Relaxed structures: Fm-3m TiN(100) on P212121 Rb2S5(001)

5 cells of TiN(100) on 1 of Rb2S5(001), with [031] along [100]; the film is strained by +1.9% and −2.0% in the plane and +0.2% along its normal. The learned potential PET-MAD placed the film on the substrate, for up to three pairs of terminations. DFT then relaxed up to 6 Å on each side of the interface, with the rest of the substrate held and the rest of the film rigid, and the same atoms of each slab alone.

The interface (30 N, 12 Rb, 30 S and 30 Ti atoms), relaxed in r2SCAN+rVV10:
102
Lattice="6.5602 0 0 0 6.8191 0 0 0 50.4" pbc="T T F"
S 6.136 2.663 6.633
S 2.946 1.645 7.207
Rb 2.837 5.051 7.189
S 4.925 1.186 7.43
S 6.139 4.337 7.905
S 0.661 3.999 9.609
Rb 0.779 0.574 9.772
Rb 4.062 2.841 10.292
S 3.905 6.255 10.495
S 2.83 5.952 12.216
S 1.687 2.273 12.668
S 6.284 1.705 12.761
Rb 6.059 5.131 12.891
S 2.916 0.791 13.462
S 3.644 4.201 15.37
Rb 0.501 1.721 15.941
S 0.276 5.114 16.07
S 4.873 5.682 16.163
S 3.73 2.542 16.616
S 2.676 2.857 18.34
Rb 2.497 6.267 18.534
Rb 5.777 3.961 19.043
S 5.956 0.553 19.237
S 0.45 0.868 20.962
S 1.593 4.546 21.414
S 3.556 5.114 21.508
Rb 3.781 1.688 21.637
S 0.364 6.028 22.208
S 6.196 2.618 24.116
Rb 2.779 5.098 24.687
S 3.004 1.705 24.816
S 4.967 1.137 24.909
S 6.11 4.277 25.362
S 0.571 3.947 27.119
Rb 0.872 0.622 27.233
S 3.934 6.22 27.666
Rb 3.983 2.793 27.958
S 2.992 5.706 29.431
Rb 6.14 5.501 29.942
S 3.447 0.519 30.646
S 6.296 2.029 30.613
S 1.536 3.085 30.665
Ti 3.326 0.258 33.071
Ti 5.965 1.649 33.074
N 3.983 2.333 33.137
Ti 2.007 3.032 33.076
N 2.677 5.051 33.134
N 5.332 6.384 33.139
N 1.36 0.949 33.19
N 0.028 3.71 33.21
Ti 4.638 4.353 33.276
Ti 0.714 5.726 33.294
N 3.33 0.263 35.218
N 5.953 1.639 35.212
Ti 3.961 2.274 35.25
N 2.024 3.012 35.222
N 4.647 4.365 35.238
N 0.701 5.726 35.248
Ti 1.379 0.983 35.261
Ti 0.056 3.624 35.276
Ti 2.684 5.061 35.269
Ti 5.299 6.47 35.263
Ti 3.328 0.268 37.347
Ti 5.954 1.637 37.349
Ti 4.642 4.37 37.335
Ti 0.711 5.721 37.338
N 1.363 0.959 37.384
N 3.988 2.315 37.379
Ti 2.024 3.005 37.351
N 0.051 3.676 37.388
N 2.677 5.045 37.388
N 5.301 6.414 37.382
N 3.334 0.274 39.462
Ti 1.364 0.956 39.492
N 5.958 1.638 39.462
Ti 3.988 2.32 39.492
N 2.022 3.002 39.462
Ti 0.052 3.684 39.492
N 4.646 4.366 39.462
Ti 2.676 5.048 39.492
N 0.71 5.73 39.462
Ti 5.301 6.412 39.492
Ti 3.332 0.273 41.573
N 1.365 0.955 41.593
Ti 5.956 1.637 41.573
N 3.99 2.319 41.593
Ti 2.02 3.001 41.573
N 0.053 3.683 41.593
Ti 4.644 4.365 41.573
N 2.678 5.047 41.593
Ti 0.708 5.729 41.573
N 5.302 6.411 41.593
Ti 1.366 0.954 43.574
Ti 3.99 2.318 43.574
Ti 0.053 3.682 43.574
Ti 2.678 5.046 43.574
Ti 5.302 6.41 43.574
N 3.335 0.275 43.758
N 5.959 1.639 43.758
N 2.023 3.003 43.758
N 4.647 4.367 43.758
N 0.711 5.731 43.758

The slab of P212121 Rb2S5(001) alone (12 Rb and 30 S atoms), relaxed in r2SCAN+rVV10:
42
Lattice="6.5602 0 0 0 6.8191 0 0 0 38.4" pbc="T T F"
S 6.136 2.663 7.039
S 2.946 1.645 7.614
Rb 2.837 5.051 7.596
S 4.925 1.186 7.836
S 6.139 4.337 8.311
S 0.661 3.999 10.015
Rb 0.779 0.574 10.178
Rb 4.062 2.841 10.698
S 3.905 6.255 10.901
S 2.83 5.952 12.622
S 1.687 2.273 13.074
S 6.284 1.705 13.168
Rb 6.059 5.131 13.297
S 2.916 0.791 13.868
S 3.644 4.201 15.776
Rb 0.501 1.721 16.347
S 0.276 5.114 16.476
S 4.873 5.682 16.57
S 3.73 2.542 17.022
S 2.676 2.857 18.746
Rb 2.497 6.267 18.941
Rb 5.777 3.961 19.449
S 5.956 0.553 19.644
S 0.45 0.868 21.368
S 1.593 4.546 21.82
S 3.556 5.114 21.914
Rb 3.781 1.688 22.043
S 0.364 6.028 22.614
S 6.196 2.618 24.522
Rb 2.779 5.098 25.093
S 3.004 1.705 25.222
S 4.967 1.137 25.316
S 6.11 4.277 25.768
S 0.608 3.961 27.499
Rb 0.776 0.559 27.694
Rb 4.056 2.83 28.205
S 3.924 6.234 28.364
S 2.853 5.906 30.082
S 1.643 2.224 30.537
S 6.224 1.739 30.733
Rb 6.111 5.174 30.791
S 2.863 0.764 31.339

The strained slab of Fm-3m TiN(100) alone (30 N and 30 Ti atoms), relaxed in r2SCAN+rVV10:
60
Lattice="6.5602 0 0 0 6.8191 0 0 0 24" pbc="T T F"
N 1.37 0.951 6.675
N 3.994 2.315 6.675
N 0.058 3.679 6.675
N 2.682 5.042 6.675
N 5.306 6.406 6.675
Ti 3.338 0.269 6.85
Ti 5.962 1.633 6.85
Ti 2.026 2.997 6.85
Ti 4.65 4.36 6.85
Ti 0.714 5.724 6.85
N 3.338 0.269 8.822
N 5.962 1.633 8.822
N 2.026 2.997 8.822
N 4.65 4.361 8.822
N 0.714 5.724 8.822
Ti 1.37 0.951 8.858
Ti 3.994 2.315 8.858
Ti 0.058 3.679 8.858
Ti 2.683 5.043 8.858
Ti 5.306 6.407 8.858
Ti 3.339 0.27 10.911
Ti 5.963 1.634 10.911
Ti 2.026 2.997 10.911
Ti 4.651 4.361 10.911
Ti 0.715 5.725 10.911
N 1.371 0.951 10.971
N 3.995 2.315 10.971
N 0.058 3.679 10.971
N 2.683 5.043 10.971
N 5.307 6.407 10.971
N 3.34 0.27 13.044
N 5.964 1.634 13.044
N 2.028 2.998 13.044
N 4.652 4.362 13.044
N 0.716 5.725 13.044
Ti 1.37 0.952 13.074
Ti 3.994 2.316 13.074
Ti 0.058 3.68 13.074
Ti 2.682 5.043 13.074
Ti 5.306 6.407 13.074
Ti 3.337 0.269 15.155
N 1.371 0.951 15.175
Ti 5.961 1.633 15.155
N 3.995 2.315 15.175
Ti 2.025 2.997 15.155
N 0.059 3.679 15.175
Ti 4.649 4.361 15.155
N 2.683 5.043 15.175
Ti 0.713 5.724 15.155
N 5.307 6.406 15.175
Ti 1.371 0.95 17.157
Ti 3.995 2.314 17.157
Ti 0.059 3.678 17.157
Ti 2.683 5.042 17.157
Ti 5.307 6.405 17.157
N 3.341 0.271 17.34
N 5.965 1.635 17.34
N 2.029 2.999 17.34
N 4.653 4.363 17.34
N 0.717 5.726 17.34
